Relaxed structures: Fm-3m Na2O(111) on I41/amd TiO2(101)

6 cells of Na2O(111) on 4 of TiO2(101), with [10-1] along [010]; the film is strained by +2.1% and −2.0% in the plane and +0.1% along its normal. The learned potential PET-MAD placed the film on the substrate, for up to three pairs of terminations. DFT then relaxed up to 6 Å on each side of the interface, with the rest of the substrate held and the rest of the film rigid, and the same atoms of each slab alone.

The interface (72 Na, 132 O and 48 Ti atoms), relaxed in r2SCAN+rVV10:
252
Lattice="3.7853 0 0 0 20.4832 0 0 0 53.76" pbc="T T F"
O 3.781 0.949 7.166
O 1.888 6.07 7.166
O 3.781 11.191 7.166
O 1.888 16.312 7.166
O 1.89 3.062 7.799
O 3.783 8.183 7.799
O 1.89 13.304 7.799
O 3.783 18.425 7.799
Ti 3.782 2.561 8.02
Ti 1.889 7.681 8.02
Ti 3.782 12.802 8.02
Ti 1.889 17.923 8.02
O 3.782 4.516 8.57
Ti 1.884 4.893 8.588
O 1.89 9.637 8.57
Ti 3.777 10.013 8.588
O 3.782 14.757 8.57
Ti 1.884 15.134 8.588
O 1.89 19.878 8.57
Ti 3.777 20.255 8.588
O 3.784 1.625 9.529
O 1.891 6.746 9.529
O 3.784 11.867 9.529
O 1.891 16.988 9.529
O 1.891 4.502 10.627
O 3.784 9.622 10.627
O 1.891 14.743 10.627
O 3.784 19.864 10.627
Ti 0.004 1.138 11.424
Ti 1.897 6.258 11.424
Ti 0.004 11.379 11.424
Ti 1.897 16.5 11.424
O 1.893 1.54 11.55
O 0 6.661 11.55
O 1.893 11.782 11.55
O 0 16.902 11.55
O 0 3.019 12.106
O 1.893 8.14 12.106
O 0 13.26 12.106
O 1.893 18.381 12.106
Ti 1.893 3.386 12.252
Ti 0 8.506 12.252
Ti 1.893 13.627 12.252
Ti 0 18.748 12.252
O 0 0.109 12.985
O 1.893 5.229 12.985
O 0 10.35 12.985
O 1.893 15.471 12.985
O 1.893 3.053 14.156
O 0 8.174 14.156
O 1.893 13.295 14.156
O 0 18.415 14.156
Ti 1.893 4.897 14.889
Ti 0 10.018 14.889
Ti 1.893 15.138 14.889
Ti 0 20.259 14.889
O 1.893 0.143 15.035
O 0 5.264 15.035
O 1.893 10.385 15.035
O 0 15.505 15.035
O 0 1.62 15.623
O 1.893 6.74 15.623
O 0 11.861 15.623
O 1.893 16.982 15.623
Ti 1.893 1.986 15.769
Ti 0 7.107 15.769
Ti 1.893 12.228 15.769
Ti 0 17.349 15.769
O 1.893 3.83 16.502
O 0 8.951 16.502
O 1.893 14.072 16.502
O 0 19.193 16.502
O 1.893 1.654 17.674
O 0 6.775 17.674
O 1.893 11.896 17.674
O 0 17.016 17.674
Ti 1.893 3.498 18.407
Ti 0 8.619 18.407
Ti 1.893 13.739 18.407
Ti 0 18.86 18.407
O 0 3.865 18.553
O 1.893 8.985 18.553
O 0 14.106 18.553
O 1.893 19.227 18.553
O 0 0.221 19.14
O 1.893 5.341 19.14
O 0 10.462 19.14
O 1.893 15.583 19.14
Ti 1.893 0.588 19.286
Ti 0 5.708 19.286
Ti 1.893 10.829 19.286
Ti 0 15.95 19.286
O 1.893 2.431 20.02
O 0 7.552 20.02
O 1.893 12.673 20.02
O 0 17.794 20.02
O 1.893 0.255 21.191
O 0 5.376 21.191
O 1.893 10.497 21.191
O 0 15.617 21.191
Ti 1.893 2.099 21.924
Ti 0 7.219 21.924
Ti 1.893 12.34 21.924
Ti 0 17.461 21.924
O 1.893 7.596 22.049
O 0 2.425 22.074
O 0 12.692 22.055
O 1.893 17.794 22.053
O 1.893 3.916 22.633
O 0 9.076 22.637
O 1.893 14.179 22.63
O 0 19.293 22.597
Ti 1.893 9.449 22.731
Ti 0 14.576 22.732
Ti 1.893 19.684 22.708
Ti 0 4.307 22.842
O 1.893 0.965 23.552
O 0 6.146 23.56
O 1.893 11.222 23.57
O 0 16.33 23.57
O 1.893 8.957 24.64
O 0 14.066 24.636
O 1.893 19.199 24.577
O 0 3.905 24.683
Ti 1.894 0.681 25.48
Ti 0.001 5.559 25.494
Ti 1.893 10.79 25.541
O 0.001 11.169 25.633
Ti 0 15.941 25.552
O 1.893 16.305 25.633
O 0.001 0.912 25.672
O 1.893 6.043 25.707
Ti 1.893 7.996 26.136
Ti 0.001 13.126 26.135
Ti 1.893 18.297 26.074
O 1.893 2.394 26.342
O 0.001 7.542 26.446
O 1.893 12.607 26.386
O 0 17.778 26.351
Ti 0.001 2.713 26.779
O 1.893 9.613 27.034
O 0 14.735 26.996
O 1.893 19.86 26.977
O 0.001 4.583 27.124
Na 1.893 5.343 28.107
O 0.001 2.131 28.405
Na 0.001 20.114 28.441
Na 0.001 8.213 28.825
Na 1.893 11.131 29.054
Na 0 14.521 29.247
Na 1.893 17.596 29.357
Na 1.893 1.497 29.51
O 1.893 6.8 29.785
O 1.893 19.831 29.965
O 0.001 10.073 30.089
O 1.893 13.345 30.102
O 0 16.658 30.204
Na 0.001 5.861 30.582
Na 1.893 8.94 30.766
Na 0.001 12.23 30.818
Na 0 18.909 30.909
Na 1.893 15.511 30.954
Na 1.893 6.622 32.317
Na 1.893 20.323 32.255
Na 0 3.059 32.37
Na 0.001 9.997 32.399
Na 1.893 13.318 32.45
Na 0 16.753 32.501
O 0 5.416 32.99
O 1.893 2.057 33.167
O 1.893 8.8 33.19
O 0 12.215 33.242
O 0 19.123 33.215
O 1.893 15.632 33.267
Na 1.893 4.302 33.896
Na 0 0.834 33.981
Na 0 7.705 33.964
Na 1.893 11.083 34.002
Na 0 14.49 34.014
Na 1.893 17.996 33.967
Na 1.893 2.033 35.566
Na 0 5.447 35.566
Na 1.893 8.86 35.566
Na 0 12.274 35.566
Na 1.893 15.688 35.566
Na 0 19.102 35.566
O 0 0.888 36.357
O 1.893 4.302 36.357
O 0 7.716 36.357
O 1.893 11.13 36.357
O 0 14.543 36.357
O 1.893 17.957 36.357
Na 0.001 3.16 37.146
Na 1.893 6.573 37.146
Na 0.001 9.987 37.146
Na 1.893 13.401 37.146
Na 0.001 16.815 37.146
Na 1.893 20.229 37.146
Na 0 0.895 38.723
Na 1.893 4.309 38.723
Na 0 7.722 38.723
Na 1.893 11.136 38.723
Na 0 14.55 38.723
Na 1.893 17.964 38.723
O 0 3.164 39.514
O 1.893 6.578 39.514
O 0 9.992 39.514
O 1.893 13.406 39.514
O 0 16.819 39.514
O 1.893 20.233 39.514
Na 1.893 2.022 40.303
Na 0.001 5.435 40.303
Na 1.893 8.849 40.303
Na 0.001 12.263 40.303
Na 1.893 15.677 40.303
Na 0.001 19.091 40.303
Na 0 3.171 41.88
Na 1.893 6.585 41.88
Na 0 9.998 41.88
Na 1.893 13.412 41.88
Na 0 16.826 41.88
Na 1.893 20.24 41.88
O 1.895 2.033 42.668
O 0.002 5.447 42.668
O 1.895 8.861 42.668
O 0.002 12.275 42.668
O 1.895 15.689 42.668
O 0.002 19.103 42.668
Na 0 0.895 43.45
Na 1.892 4.309 43.45
Na 0 7.723 43.45
Na 1.892 11.136 43.45
Na 0 14.55 43.45
Na 1.892 17.964 43.45
Na 1.898 2.06 45.024
Na 0.005 5.474 45.024
Na 1.898 8.888 45.024
Na 0.005 12.302 45.024
Na 1.898 15.715 45.024
Na 0.005 19.129 45.024
O 0.004 0.917 45.83
O 1.897 4.331 45.83
O 0.004 7.745 45.83
O 1.897 11.159 45.83
O 0.004 14.573 45.83
O 1.897 17.986 45.83
Na 0.003 3.211 46.654
Na 1.896 6.624 46.654
Na 0.003 10.038 46.654
Na 1.896 13.452 46.654
Na 0.003 16.866 46.654
Na 1.896 20.28 46.654

The strained slab of Fm-3m Na2O(111) alone (72 Na and 36 O atoms), relaxed in r2SCAN+rVV10:
108
Lattice="3.7853 0 0 0 20.4832 0 0 0 30.72" pbc="T T F"
Na 0 0.813 6.639
Na 1.892 4.227 6.637
Na 0 7.639 6.638
Na 1.893 11.054 6.638
Na 0 14.469 6.638
Na 1.892 17.883 6.638
O 0 3.103 7.453
O 1.893 6.517 7.453
O 0 9.931 7.453
O 1.892 13.346 7.453
O 0 16.76 7.453
O 1.892 20.173 7.454
Na 1.892 1.962 8.243
Na 0 5.374 8.245
Na 1.892 8.789 8.243
Na 0 12.203 8.244
Na 1.892 15.618 8.244
Na 0 19.03 8.244
Na 3.785 3.128 9.824
Na 1.892 6.543 9.823
Na 3.784 9.956 9.824
Na 1.892 13.371 9.823
Na 3.784 16.785 9.824
Na 1.892 20.199 9.824
O 1.892 1.989 10.62
O 3.784 5.403 10.619
O 1.892 8.817 10.619
O 3.784 12.231 10.619
O 1.892 15.646 10.62
O 3.784 19.059 10.62
Na 3.784 0.849 11.411
Na 1.892 4.263 11.41
Na 3.784 7.677 11.411
Na 1.892 11.091 11.41
Na 3.784 14.505 11.411
Na 1.892 17.919 11.411
Na 1.891 2.018 12.989
Na 3.784 5.432 12.989
Na 1.891 8.846 12.989
Na 3.784 12.26 12.989
Na 1.891 15.674 12.989
Na 3.784 19.088 12.989
O 3.784 0.874 13.78
O 1.891 4.288 13.78
O 3.784 7.702 13.78
O 1.891 11.115 13.78
O 3.784 14.529 13.78
O 1.891 17.943 13.78
Na 3.784 3.145 14.569
Na 1.892 6.559 14.569
Na 3.784 9.973 14.569
Na 1.892 13.387 14.569
Na 3.784 16.801 14.569
Na 1.892 20.215 14.569
Na 3.784 0.88 16.146
Na 1.891 4.294 16.146
Na 3.784 7.708 16.146
Na 1.891 11.122 16.146
Na 3.784 14.536 16.146
Na 1.891 17.95 16.146
O 3.784 3.15 16.937
O 1.891 6.564 16.937
O 3.784 9.977 16.937
O 1.891 13.391 16.937
O 3.784 16.805 16.937
O 1.891 20.219 16.937
Na 1.892 2.007 17.726
Na 3.784 5.421 17.726
Na 1.892 8.835 17.726
Na 3.784 12.249 17.726
Na 1.892 15.663 17.726
Na 3.784 19.077 17.726
Na 3.784 3.156 19.303
Na 1.891 6.57 19.303
Na 3.784 9.984 19.303
Na 1.891 13.398 19.303
Na 3.784 16.812 19.303
Na 1.891 20.226 19.303
O 1.893 2.019 20.091
O 0.001 5.433 20.091
O 1.893 8.847 20.091
O 0.001 12.261 20.091
O 1.893 15.675 20.091
O 0.001 19.088 20.091
Na 3.783 0.881 20.873
Na 1.891 4.295 20.873
Na 3.783 7.708 20.873
Na 1.891 11.122 20.873
Na 3.783 14.536 20.873
Na 1.891 17.95 20.873
Na 1.896 2.046 22.447
Na 0.003 5.46 22.447
Na 1.896 8.873 22.447
Na 0.003 12.287 22.447
Na 1.896 15.701 22.447
Na 0.003 19.115 22.447
O 0.003 0.903 23.253
O 1.895 4.317 23.253
O 0.003 7.731 23.253
O 1.895 11.144 23.253
O 0.003 14.558 23.253
O 1.895 17.972 23.253
Na 0.002 3.196 24.077
Na 1.894 6.61 24.077
Na 0.002 10.024 24.077
Na 1.894 13.438 24.077
Na 0.002 16.852 24.077
Na 1.894 20.266 24.077
